Relaxed point defects in SrBi2Ta2O9 (Cmc21)

Each is one defect in a periodic cell, named by the atoms that it adds and removes. Nearby atoms may have rearranged, and its site needn't be the most stable one. Unless it was free, the lattice is the bulk crystal's, which may come from another functional.

Co in place of one Bi atom (Bi15CoO72Sr8Ta16, atomic moments summing to 3.8 μB), loosely relaxed in r2SCAN:
112
Lattice="0 0 -11.1155 0 11.1052 -5.5578 12.5679 -2.7763 0" pbc="T T T"
O 10.473 8.384 -15.508
O 1.676 8.335 -15.422
O 6.245 8.494 -15.096
O 8.628 4.539 -14.112
O 3.931 7.364 -14.105
Ta 10.477 4.171 -14.016
O 0.016 6.661 -14.044
Ta 2.097 6.931 -14.001
Sr 0.012 9.736 -14.017
Bi 7.477 6.787 -13.543
Bi 4.964 9.559 -13.519
Bi 4.969 3.852 -13.351
O 10.454 2.688 -12.747
O 2.206 5.433 -12.73
O 10.414 8.24 -12.746
O 1.696 2.713 -12.639
O 10.88 5.494 -12.634
O 1.69 8.264 -12.628
O 6.274 5.43 -12.314
O 6.252 8.226 -12.346
O 6.156 2.517 -12.148
O 8.63 0.993 -11.349
O 0.01 4.398 -11.326
O 8.635 6.524 -11.278
O 3.949 9.311 -11.332
Ta 2.101 9.705 -11.254
O 0.013 9.979 -11.345
Sr 12.548 -1.427 -11.222
Ta 10.476 1.367 -11.244
O 3.935 3.553 -11.186
Ta 2.1 4.102 -11.22
Sr 0.007 6.911 -11.225
Ta 10.495 6.929 -11.247
Bi 7.442 -1.087 -10.751
Bi 7.641 4.474 -10.727
Bi 5.024 7.136 -10.742
Co 5.278 1.994 -10.393
O 1.988 0.011 -9.958
O 10.454 2.834 -9.968
O 2.125 5.585 -9.964
O 10.481 8.385 -9.961
O 10.877 0.027 -9.861
O 1.604 2.795 -9.858
O 10.923 5.588 -9.872
O 1.701 8.36 -9.866
O 6.195 0.322 -9.657
O 6.288 8.451 -9.552
O 6.3 5.7 -9.541
O 6.397 3.014 -9.426
O 3.952 1.722 -8.91
O 8.663 4.617 -8.603
O 3.948 7.277 -8.559
Ta 10.447 -1.374 -8.46
O 8.613 -0.962 -8.521
O 0.006 1.146 -8.462
Ta 2.136 1.387 -8.52
Ta 10.497 4.173 -8.465
O 0.003 6.666 -8.543
Ta 2.099 6.938 -8.469
Sr 0.003 4.144 -8.43
Sr 0.004 9.72 -8.445
Bi 7.5 1.225 -7.971
Bi 4.999 9.545 -7.977
Bi 5.032 4.102 -7.868
Bi 7.547 6.825 -7.944
O 2.204 -0.089 -7.212
O 10.448 2.696 -7.189
O 2.118 5.462 -7.19
O 10.424 8.243 -7.189
O 10.862 -0.054 -7.07
O 1.827 2.699 -7.095
O 10.881 5.486 -7.077
O 1.683 8.252 -7.084
O 6.243 -0.095 -6.804
O 6.292 5.47 -6.768
O 6.255 8.211 -6.772
O 6.254 2.679 -6.747
O 8.613 1.008 -5.773
O 0.02 4.371 -5.786
O 8.629 6.516 -5.769
O 12.545 7.154 -5.788
O 3.924 9.3 -5.772
Sr 0.022 1.394 -5.696
Ta 10.458 1.365 -5.687
O 3.979 3.856 -5.748
Ta 2.109 4.147 -5.678
Sr -0.001 6.906 -5.662
Ta 10.474 6.917 -5.682
Ta 2.085 9.674 -5.685
Bi 7.525 -1.182 -5.197
Bi 4.998 7.156 -5.177
Bi 5.008 1.588 -5.145
Bi 7.53 4.357 -5.115
O 2.112 0.06 -4.413
O 10.491 2.837 -4.406
O 2.103 5.607 -4.393
O 10.887 0.036 -4.309
O 1.71 2.803 -4.311
O 10.891 5.578 -4.297
O 6.258 0.123 -4.023
O 6.273 5.711 -3.997
O 6.26 2.891 -3.908
O 8.629 -0.992 -3.05
O 0.005 1.136 -2.969
O 3.933 1.755 -3
Ta 10.463 -1.377 -2.911
Ta 2.082 1.373 -2.895
Sr 0.003 4.15 -2.887
Bi 7.473 1.235 -2.348
O 2.102 -0.109 -1.639
O 10.876 -0.064 -1.522
O 6.293 -0.203 -1.315

Co in place of one Bi atom (Bi15CoO72Sr8Ta16, charge +2, atomic moments summing to 3.8 μB), loosely relaxed in r2SCAN:
112
Lattice="0 0 -11.1155 0 11.1052 -5.5578 12.5679 -2.7763 0" pbc="T T T"
O 10.492 8.382 -15.494
O 1.708 8.332 -15.42
O 6.199 8.566 -15.114
O 8.637 4.556 -14.1
O 3.944 7.36 -14.085
Ta 10.487 4.167 -14.012
O 0.034 6.656 -14.032
Ta 2.1 6.918 -13.991
Sr 0.012 9.72 -14.024
Bi 7.495 6.728 -13.494
Bi 4.882 9.476 -13.475
Bi 4.952 3.822 -13.336
O 10.486 2.685 -12.74
O 2.282 5.407 -12.729
O 10.4 8.265 -12.742
O 1.719 2.708 -12.638
O 10.885 5.503 -12.643
O 1.699 8.259 -12.626
O 6.286 5.344 -12.302
O 6.244 8.205 -12.324
O 6.055 2.423 -11.946
O 8.641 0.965 -11.381
O 0.014 9.989 -11.351
O 0.07 4.406 -11.318
O 8.633 6.489 -11.292
Ta 10.493 6.935 -11.257
O 3.95 9.291 -11.317
Sr 12.554 -1.439 -11.233
Ta 10.462 1.356 -11.249
Ta 2.068 4.101 -11.208
Sr 0 6.922 -11.227
Ta 2.091 9.703 -11.247
O 3.949 3.428 -11.09
Bi 7.361 -1.097 -10.825
Bi 7.637 4.454 -10.654
Bi 5.003 7.119 -10.704
Co 5.179 2.045 -10.399
O 2.033 0.012 -9.968
O 10.463 2.821 -9.968
O 2.184 5.58 -9.965
O 10.91 0.016 -9.869
O 6.081 0.52 -9.86
O 1.598 2.789 -9.85
O 10.921 5.593 -9.881
O 1.713 8.362 -9.864
O 10.445 8.383 -9.95
O 6.29 8.462 -9.562
O 6.309 5.722 -9.511
O 6.331 3.077 -9.361
O 3.976 1.793 -9.02
O 8.589 -0.908 -8.555
O 8.667 4.6 -8.591
O 0.025 6.669 -8.569
Ta 10.396 -1.353 -8.476
Ta 2.08 1.373 -8.518
Ta 10.517 4.182 -8.473
Ta 2.096 6.936 -8.464
O 3.961 7.29 -8.548
O 0.075 1.133 -8.445
Sr 0.005 4.153 -8.428
Sr 0.008 9.719 -8.446
Bi 4.953 9.514 -7.997
Bi 7.456 1.289 -7.911
Bi 7.567 6.836 -7.928
Bi 5.021 4.15 -7.819
O 2.26 -0.097 -7.223
O 10.504 2.715 -7.195
O 2.131 5.454 -7.191
O 10.404 8.26 -7.175
O 10.878 -0.057 -7.096
O 1.891 2.693 -7.093
O 10.887 5.499 -7.087
O 1.684 8.243 -7.084
O 6.223 -0.118 -6.868
O 6.274 8.239 -6.764
O 6.243 2.697 -6.694
O 6.298 5.501 -6.745
O 8.611 1.057 -5.914
O 0.024 4.355 -5.788
O 12.549 7.147 -5.775
O 3.931 9.308 -5.826
Sr 0.016 1.404 -5.698
Ta 10.478 1.373 -5.709
O 3.998 3.876 -5.695
Ta 2.119 4.149 -5.666
O 8.634 6.497 -5.745
Sr 0.007 6.906 -5.661
Ta 10.484 6.914 -5.675
Ta 2.09 9.667 -5.687
Bi 7.486 -1.241 -5.289
Bi 4.988 7.165 -5.168
Bi 4.985 1.612 -5.102
Bi 7.532 4.388 -5.079
O 2.109 0.065 -4.419
O 10.479 2.823 -4.404
O 2.097 5.607 -4.388
O 10.853 0.039 -4.333
O 1.719 2.799 -4.311
O 10.9 5.562 -4.301
O 6.311 0.137 -4.104
O 6.25 5.72 -3.968
O 6.259 2.884 -3.81
O 12.554 -1.625 -2.981
O 8.634 -0.895 -3.022
O 3.941 1.733 -2.98
Ta 10.478 -1.378 -2.912
Ta 2.08 1.369 -2.893
Sr 0.004 4.142 -2.899
Bi 7.559 1.087 -2.466
O 2.07 -0.117 -1.652
O 10.904 -0.052 -1.528
O 6.287 -0.208 -1.403

Co in place of one Bi atom (Bi15CoO72Sr8Ta16, charge +4, atomic moments summing to 3.7 μB), loosely relaxed in r2SCAN:
112
Lattice="0 0 -11.1155 0 11.1052 -5.5578 12.5679 -2.7763 0" pbc="T T T"
Bi 7.821 9.146 -16.46
O 10.634 8.432 -15.49
O 1.665 8.351 -15.431
O 6.329 8.39 -15.151
O 3.953 7.371 -14.158
Ta 10.468 4.165 -13.973
O 8.604 4.482 -14.025
O 0.027 6.694 -14.048
Ta 2.066 6.957 -14.011
Sr 12.562 6.954 -14.005
Bi 4.945 4.014 -13.497
Bi 7.533 6.7 -13.459
Bi 4.944 9.465 -13.398
O 10.51 2.683 -12.729
O 2.247 5.474 -12.731
O 10.463 8.256 -12.739
O 1.736 2.74 -12.641
O 10.875 5.513 -12.623
O 1.708 8.292 -12.645
O 6.243 5.396 -12.275
O 6.27 8.163 -12.301
O 5.991 2.544 -12.15
O 3.973 9.257 -11.373
O 8.624 1.055 -11.345
O 0.082 4.425 -11.302
O 8.623 6.511 -11.283
O 0.055 10.011 -11.343
Ta 10.444 1.349 -11.225
Sr 0.008 1.363 -11.24
O 3.964 3.642 -11.188
Ta 2.036 4.171 -11.227
Ta 10.465 6.947 -11.234
Sr 0.002 6.954 -11.222
Ta 2.088 9.725 -11.244
O 5.575 0.416 -10.848
Bi 5.002 7.055 -10.78
Co 4.992 2.194 -10.659
Bi 7.611 4.309 -10.695
O 2.011 0.007 -9.971
O 10.496 2.85 -9.973
O 1.674 2.82 -9.855
O 2.163 5.631 -9.944
O 10.922 5.625 -9.856
O 1.734 8.385 -9.863
O 10.416 8.415 -9.943
O 10.911 0.039 -9.836
O 6.332 2.912 -9.48
O 6.274 5.617 -9.519
O 6.273 8.349 -9.539
O 4.014 1.746 -9.287
O 8.563 -1.147 -8.651
O 8.626 4.551 -8.661
Ta 10.384 -1.364 -8.462
Ta 2.054 1.366 -8.511
Ta 10.486 4.17 -8.484
O 0 6.711 -8.508
Sr 12.565 6.97 -8.452
O 3.948 7.372 -8.463
O 0.144 1.175 -8.39
Sr 0.017 4.159 -8.416
Ta 2.064 6.948 -8.445
Bi 7.561 6.768 -8.081
Bi 4.862 9.352 -7.96
Bi 5.157 4.084 -7.907
Bi 7.605 1.264 -7.725
O 2.359 -0.076 -7.232
O 10.429 2.715 -7.203
O 2.124 5.485 -7.167
O 10.479 8.298 -7.17
O 10.803 -0.052 -7.09
O 1.984 2.722 -7.104
O 10.726 5.515 -7.053
O 1.637 8.282 -7.092
O 6.266 -0.119 -6.771
O 6.375 5.488 -6.77
O 6.333 8.241 -6.815
O 6.377 2.731 -6.67
O 8.601 1.085 -5.799
O 12.549 1.568 -5.807
O 12.536 7.146 -5.792
O 3.908 9.175 -5.83
Sr 0.006 1.43 -5.676
Ta 10.53 1.4 -5.672
Ta 2.209 4.144 -5.666
Sr 12.565 4.132 -5.658
Ta 10.542 6.923 -5.666
Ta 2.096 9.67 -5.694
O 4.056 3.885 -5.62
O 8.58 7.038 -5.599
Bi 7.489 -1.21 -5.07
Bi 7.508 4.285 -5.056
Bi 4.953 7.061 -5.107
Bi 4.992 1.552 -5.02
O 2.163 0.083 -4.424
O 10.491 2.857 -4.397
O 2.094 5.617 -4.393
O 10.814 0.053 -4.297
O 1.703 2.822 -4.327
O 10.819 5.587 -4.286
O 6.243 0.084 -3.857
O 6.21 5.596 -3.908
O 6.31 2.875 -3.849
O 0.004 1.178 -2.988
O 3.936 1.802 -3.038
Ta 10.464 -1.356 -2.882
O 8.585 -0.925 -2.851
Ta 2.078 1.4 -2.893
Sr 0.014 4.167 -2.898
Bi 7.525 1.21 -2.248
O 2.114 -0.095 -1.643
O 10.909 -0.032 -1.502
O 6.158 -0.083 -0.865

Co in place of one Bi atom (Bi15CoO72Sr8Ta16, charge -2, atomic moments summing to 2.1 μB), loosely relaxed in r2SCAN:
112
Lattice="0 0 -11.1155 0 11.1052 -5.5578 12.5679 -2.7763 0" pbc="T T T"
O 10.448 8.385 -15.497
O 1.668 8.37 -15.413
O 6.28 8.421 -15.122
O 12.545 3.931 -14.082
O 8.605 4.57 -14.106
O 3.929 7.332 -14.121
Ta 10.456 4.191 -14.025
Ta 2.077 6.96 -14.025
Sr 12.562 6.974 -14.004
Bi 5.021 9.56 -13.555
Bi 5.005 3.954 -13.467
Bi 7.522 6.754 -13.546
O 10.443 2.732 -12.711
O 2.056 5.518 -12.703
O 10.441 8.275 -12.711
O 1.693 2.754 -12.625
O 10.869 5.519 -12.625
O 1.671 8.297 -12.634
O 6.343 2.697 -12.363
O 6.271 8.238 -12.355
O 6.26 5.477 -12.336
O 3.968 3.904 -11.381
O 8.604 0.989 -11.335
O 12.544 1.627 -11.272
O 8.606 6.568 -11.32
O 12.553 7.187 -11.287
O 3.93 9.337 -11.349
Sr 0.005 1.396 -11.207
Ta 10.465 1.382 -11.242
Sr 12.561 4.15 -11.228
Ta 2.129 4.155 -11.237
Ta 10.461 6.929 -11.24
Ta 2.078 9.71 -11.244
Co 5.855 1.477 -10.899
Bi 5.016 7.136 -10.766
Bi 7.563 -1.236 -10.73
Bi 7.541 4.364 -10.745
O 2.109 0.043 -9.901
O 10.412 2.838 -9.932
O 2.094 5.604 -9.916
O 1.669 8.363 -9.854
O 10.458 8.389 -9.933
O 10.855 0.049 -9.846
O 1.744 2.816 -9.837
O 10.871 5.594 -9.848
O 6.273 0.087 -9.572
O 6.249 5.649 -9.573
O 6.272 8.434 -9.561
O 6.393 2.851 -9.517
O 8.608 -1.031 -8.589
O 12.539 -1.611 -8.516
Ta 10.477 -1.375 -8.463
Ta 2.154 1.416 -8.455
O 12.545 3.907 -8.51
Ta 10.465 4.182 -8.46
O 8.616 4.6 -8.543
Ta 2.087 6.965 -8.457
O 3.93 7.356 -8.547
Sr 12.561 1.388 -8.447
Sr 12.557 6.961 -8.446
O 3.957 1.779 -8.288
Bi 5.032 3.879 -8.085
Bi 7.51 1.214 -8.016
Bi 7.513 6.748 -7.972
Bi 5.015 9.563 -7.954
O 10.441 8.279 -7.161
O 2.055 -0.048 -7.139
O 10.836 -0.035 -7.064
O 10.409 2.726 -7.15
O 1.638 2.752 -7.071
O 2.105 5.512 -7.14
O 10.882 5.516 -7.067
O 1.663 8.301 -7.074
O 6.261 -0.095 -6.794
O 6.311 2.686 -6.776
O 6.242 5.448 -6.794
O 6.282 8.247 -6.778
O 3.923 3.742 -5.751
O 8.608 6.565 -5.79
O 3.927 9.295 -5.785
Sr 12.553 -1.396 -5.678
O 8.599 0.986 -5.703
Ta 10.447 1.379 -5.679
O 12.541 1.647 -5.739
Ta 2.082 4.142 -5.69
Sr 12.558 4.155 -5.663
Ta 10.463 6.934 -5.691
O 12.561 7.207 -5.742
Ta 2.089 9.72 -5.677
Bi 7.524 -1.192 -5.202
Bi 4.999 1.599 -5.22
Bi 7.505 4.342 -5.221
Bi 5.016 7.109 -5.214
O 2.101 0.046 -4.359
O 10.436 2.84 -4.37
O 2.088 5.598 -4.364
O 10.881 0.045 -4.285
O 1.655 2.814 -4.292
O 10.865 5.605 -4.293
O 6.248 0.088 -3.997
O 6.302 2.855 -4.017
O 6.264 5.661 -4.017
O 8.61 -0.997 -3.005
O 3.932 1.801 -3.033
O 12.565 -1.633 -2.943
Ta 10.466 -1.365 -2.907
Ta 2.085 1.411 -2.901
Sr 12.559 1.412 -2.883
Bi 7.54 1.222 -2.486
O 2.112 -0.04 -1.584
O 10.871 -0.038 -1.511
O 6.265 -0.047 -1.208

Co in place of one Bi atom (Bi15CoO72Sr8Ta16, charge -1, atomic moments summing to 2.9 μB), loosely relaxed in r2SCAN:
112
Lattice="0 0 -11.1155 0 11.1052 -5.5578 12.5679 -2.7763 0" pbc="T T T"
O 10.438 8.412 -15.517
O 1.68 8.38 -15.4
O 6.28 8.4 -15.112
O 12.54 3.931 -14.108
O 8.606 4.563 -14.08
O 3.925 7.327 -14.088
Ta 10.452 4.19 -14.005
Ta 2.076 6.959 -14.009
Sr 12.563 6.973 -13.987
Bi 5.002 3.959 -13.458
Bi 7.525 6.746 -13.538
Bi 5.005 9.545 -13.542
O 10.46 2.703 -12.732
O 2.016 5.5 -12.724
O 10.459 8.244 -12.734
O 1.711 2.738 -12.606
O 10.87 5.502 -12.609
O 1.66 8.283 -12.619
O 6.329 2.677 -12.358
O 6.263 5.47 -12.325
O 6.271 8.23 -12.34
O 3.961 3.972 -11.382
O 3.922 9.343 -11.361
O 8.598 1.012 -11.324
O 12.544 1.61 -11.252
O 8.611 6.57 -11.32
O 12.548 7.183 -11.269
Sr 0.008 1.406 -11.183
Ta 10.448 1.384 -11.222
Sr 12.563 4.142 -11.201
Ta 2.13 4.166 -11.22
Ta 10.46 6.93 -11.22
Ta 2.077 9.709 -11.229
Co 5.945 1.437 -10.895
Bi 5.022 7.105 -10.763
Bi 7.555 -1.277 -10.722
Bi 7.538 4.346 -10.737
O 10.411 2.863 -9.95
O 10.447 8.412 -9.953
O 2.121 0.063 -9.915
O 2.085 5.633 -9.933
O 10.833 0.058 -9.83
O 1.776 2.825 -9.821
O 10.859 5.601 -9.834
O 1.68 8.373 -9.839
O 6.293 0.071 -9.572
O 6.256 5.646 -9.569
O 6.265 8.423 -9.552
O 6.391 2.824 -9.543
O 12.54 -1.607 -8.533
O 8.61 -1.046 -8.548
O 12.541 3.915 -8.508
O 8.615 4.59 -8.528
O 3.93 7.351 -8.522
Ta 10.476 -1.374 -8.44
Ta 2.152 1.414 -8.431
Sr 12.564 1.391 -8.433
Ta 10.461 4.184 -8.439
Ta 2.09 6.967 -8.434
Sr 12.559 6.96 -8.423
O 3.953 1.762 -8.235
Bi 5.031 3.853 -8.076
Bi 7.526 1.188 -7.986
Bi 7.513 6.744 -7.966
Bi 5.009 9.553 -7.938
O 2.035 -0.075 -7.16
O 10.416 2.696 -7.175
O 2.096 5.484 -7.164
O 10.444 8.249 -7.187
O 1.625 2.739 -7.054
O 1.662 8.288 -7.057
O 10.845 -0.049 -7.049
O 10.87 5.504 -7.048
O 6.26 -0.112 -6.779
O 6.322 2.682 -6.77
O 6.238 5.446 -6.781
O 6.281 8.24 -6.762
O 3.921 3.742 -5.774
O 8.607 6.582 -5.779
O 3.924 9.292 -5.787
O 8.607 0.982 -5.727
Ta 10.449 1.382 -5.659
O 12.54 1.654 -5.722
Ta 2.087 4.143 -5.675
Ta 10.455 6.94 -5.671
O 12.561 7.209 -5.729
Ta 2.096 9.726 -5.658
Sr 12.557 -1.398 -5.649
Sr 12.557 4.163 -5.641
Bi 7.511 -1.23 -5.203
Bi 5.003 1.578 -5.222
Bi 7.5 4.323 -5.22
Bi 5.02 7.082 -5.209
O 2.102 0.066 -4.378
O 10.408 2.859 -4.389
O 2.11 5.619 -4.385
O 10.871 0.054 -4.271
O 1.665 2.824 -4.278
O 10.848 5.614 -4.279
O 6.252 0.079 -3.999
O 6.302 2.846 -4.019
O 6.264 5.644 -4.005
O 8.611 -1.001 -2.992
O 3.933 1.778 -3.033
O 12.561 -1.627 -2.943
Ta 10.461 -1.367 -2.888
Ta 2.094 1.411 -2.885
Sr 12.562 1.409 -2.857
Bi 7.541 1.21 -2.507
O 2.107 -0.069 -1.609
O 10.855 -0.052 -1.492
O 6.287 -0.054 -1.2

Co in place of one Bi atom (Bi15CoO72Sr8Ta16, charge +1, atomic moments summing to 4.7 μB), loosely relaxed in r2SCAN:
112
Lattice="0 0 -11.1155 0 11.1052 -5.5578 12.5679 -2.7763 0" pbc="T T T"
O 10.479 8.42 -15.525
O 1.668 8.352 -15.433
O 6.239 8.493 -15.103
O 12.554 3.909 -14.075
O 8.619 4.565 -14.1
O 3.923 7.365 -14.081
Ta 10.474 4.178 -14.01
Ta 2.074 6.956 -14.012
Sr -0.001 9.747 -14.026
Bi 7.503 6.736 -13.528
Bi 4.94 9.483 -13.479
Bi 4.95 3.849 -13.3
O 10.415 2.672 -12.782
O 10.432 8.236 -12.77
O 2.111 5.472 -12.747
O 1.707 2.735 -12.64
O 10.875 5.495 -12.631
O 1.668 8.296 -12.647
O 6.304 5.378 -12.308
O 6.256 8.189 -12.323
O 6.028 2.399 -12.019
O 8.636 0.92 -11.379
O 3.938 9.281 -11.35
O 12.529 1.644 -11.333
O 8.635 6.499 -11.275
Ta 2.093 9.722 -11.257
O 0.016 10.003 -11.347
Sr 12.555 -1.409 -11.228
Ta 10.475 1.38 -11.244
O 3.93 3.832 -11.217
Ta 2.089 4.149 -11.229
Sr 0.007 6.932 -11.226
Ta 10.495 6.944 -11.247
Bi 7.488 -1.224 -10.794
Bi 7.661 4.461 -10.679
Bi 5.014 7.077 -10.726
Co 5.402 1.809 -10.333
O 1.998 0.021 -9.971
O 10.394 2.87 -10.001
O 2.047 5.626 -9.964
O 10.448 8.414 -9.981
O 1.625 2.821 -9.875
O 10.922 5.613 -9.872
O 1.702 8.387 -9.863
O 10.878 0.047 -9.848
O 6.258 0.304 -9.715
O 6.287 5.656 -9.516
O 6.277 8.418 -9.549
O 6.422 2.959 -9.375
O 3.982 1.726 -9.067
O 8.655 4.64 -8.602
O 3.943 7.26 -8.558
Ta 10.443 -1.356 -8.462
O 8.61 -0.956 -8.51
O 0.058 1.165 -8.472
Ta 2.121 1.395 -8.543
O 12.543 3.91 -8.547
Ta 10.505 4.184 -8.467
Ta 2.087 6.954 -8.472
Sr 0.019 4.16 -8.435
Sr 12.562 6.96 -8.444
Bi 4.984 9.501 -7.965
Bi 7.568 1.201 -7.858
Bi 5.074 4.079 -7.858
Bi 7.576 6.795 -7.921
O 2.245 -0.06 -7.224
O 10.438 2.686 -7.227
O 2.093 5.482 -7.19
O 10.415 8.25 -7.212
O 10.881 -0.059 -7.077
O 1.885 2.72 -7.117
O 10.858 5.493 -7.072
O 1.663 8.268 -7.094
O 6.252 -0.129 -6.801
O 6.298 5.455 -6.756
O 6.261 8.182 -6.753
O 6.284 2.663 -6.7
O 8.625 1.006 -5.837
O 0.007 4.378 -5.797
O 8.616 6.559 -5.775
O 12.534 7.169 -5.792
O 3.914 9.296 -5.795
Sr 0.035 1.415 -5.696
Ta 10.497 1.382 -5.691
O 3.999 3.898 -5.737
Sr 12.561 4.149 -5.662
Ta 2.135 4.166 -5.681
Ta 10.472 6.931 -5.68
Ta 2.081 9.685 -5.699
Bi 7.505 -1.249 -5.199
Bi 4.998 7.125 -5.165
Bi 5.016 1.578 -5.095
Bi 7.528 4.327 -5.077
O 2.123 0.083 -4.426
O 10.462 2.864 -4.439
O 2.095 5.628 -4.404
O 10.873 0.062 -4.312
O 1.717 2.825 -4.32
O 10.864 5.604 -4.297
O 6.265 0.091 -4.02
O 6.266 5.702 -3.983
O 6.281 2.871 -3.866
O 12.565 -1.62 -2.994
O 8.629 -0.92 -3.021
O 3.935 1.747 -2.99
Ta 10.474 -1.362 -2.909
Ta 2.081 1.391 -2.899
Sr 0.006 4.168 -2.882
Bi 7.515 1.119 -2.338
O 2.08 -0.093 -1.649
O 10.889 -0.066 -1.524
O 6.322 -0.287 -1.302

Co in place of one Bi atom (Bi15CoO72Sr8Ta16, charge +3, atomic moments summing to 1 μB), loosely relaxed in r2SCAN:
112
Lattice="0 0 -11.1155 0 11.1052 -5.5578 12.5679 -2.7763 0" pbc="T T T"
Bi 7.879 9.196 -16.394
O 10.576 8.452 -15.546
O 1.672 8.351 -15.425
O 6.344 8.414 -15.141
O 0.037 6.685 -14.057
O 3.959 7.383 -14.144
Ta 10.477 4.175 -13.978
O 8.613 4.486 -14.017
Ta 2.084 6.95 -14.009
Sr 0.025 9.76 -14
Bi 4.947 3.993 -13.482
Bi 7.546 6.719 -13.466
Bi 4.956 9.474 -13.405
O 10.514 2.68 -12.755
O 10.46 8.234 -12.761
O 2.259 5.466 -12.728
O 1.746 2.738 -12.639
O 10.889 5.506 -12.615
O 1.712 8.284 -12.641
O 6.247 5.422 -12.277
O 6.266 8.162 -12.303
O 6.091 2.635 -12.168
O 3.973 9.281 -11.378
O 8.631 1.081 -11.34
O 0.08 4.434 -11.328
O 8.623 6.53 -11.299
Ta 2.095 9.731 -11.255
O 0.046 9.992 -11.321
Sr 0.011 1.364 -11.216
Ta 10.461 1.361 -11.234
O 3.968 3.609 -11.173
Ta 2.052 4.155 -11.218
Ta 10.473 6.949 -11.239
Sr 0.007 6.955 -11.214
O 5.282 0.471 -10.912
Bi 5.009 7.047 -10.771
Co 5.037 2.181 -10.661
Bi 7.6 4.33 -10.747
O 2.002 0.016 -9.963
O 10.507 2.872 -9.993
O 10.445 8.431 -9.974
O 1.626 2.817 -9.864
O 2.162 5.62 -9.938
O 1.736 8.381 -9.863
O 10.91 0.074 -9.842
O 10.889 5.625 -9.843
O 6.265 2.88 -9.589
O 6.272 5.601 -9.521
O 6.28 8.333 -9.525
O 3.99 1.779 -9.042
O 8.622 -1.122 -8.691
O 8.6 4.49 -8.632
Ta 10.49 -1.369 -8.46
Ta 2.182 1.408 -8.541
Ta 10.46 4.161 -8.486
O 0 6.714 -8.506
Sr 12.563 6.963 -8.457
O 3.947 7.385 -8.464
O 0.058 1.185 -8.442
Sr 0.024 4.153 -8.415
Ta 2.064 6.959 -8.447
Bi 7.545 6.748 -8.039
Bi 5.089 4.033 -7.88
Bi 4.887 9.37 -7.936
Bi 7.636 1.224 -7.723
O 2.272 -0.065 -7.22
O 10.438 2.689 -7.214
O 2.126 5.488 -7.167
O 10.497 8.265 -7.206
O 10.8 -0.051 -7.068
O 1.896 2.727 -7.106
O 1.639 8.285 -7.087
O 10.721 5.497 -7.047
O 6.287 -0.127 -6.776
O 6.333 5.475 -6.75
O 6.334 8.237 -6.795
O 6.375 2.715 -6.701
O 8.605 1.074 -5.8
O 12.559 1.587 -5.789
O 12.533 7.143 -5.785
O 3.902 9.165 -5.821
Sr 0.036 1.418 -5.705
Ta 10.533 1.403 -5.665
O 4.034 3.833 -5.687
Ta 2.178 4.141 -5.676
Sr 12.566 4.142 -5.657
Ta 10.533 6.923 -5.676
Ta 2.095 9.677 -5.684
O 8.578 7.014 -5.608
Bi 7.509 4.293 -5.07
Bi 4.994 7.071 -5.124
Bi 7.51 -1.229 -5.03
Bi 5 1.538 -5.036
O 2.17 0.077 -4.416
O 10.488 2.876 -4.415
O 2.119 5.612 -4.395
O 10.832 0.066 -4.288
O 1.713 2.82 -4.322
O 10.828 5.606 -4.279
O 6.231 0.065 -3.866
O 6.305 2.877 -3.879
O 6.233 5.61 -3.915
O 0.023 1.172 -2.993
O 3.948 1.802 -3.034
Ta 10.47 -1.365 -2.891
O 8.595 -0.993 -2.895
Ta 2.085 1.393 -2.891
Sr 0.025 4.162 -2.885
Bi 7.447 1.232 -2.18
O 2.114 -0.097 -1.638
O 10.901 -0.047 -1.501
O 6.167 -0.088 -0.782
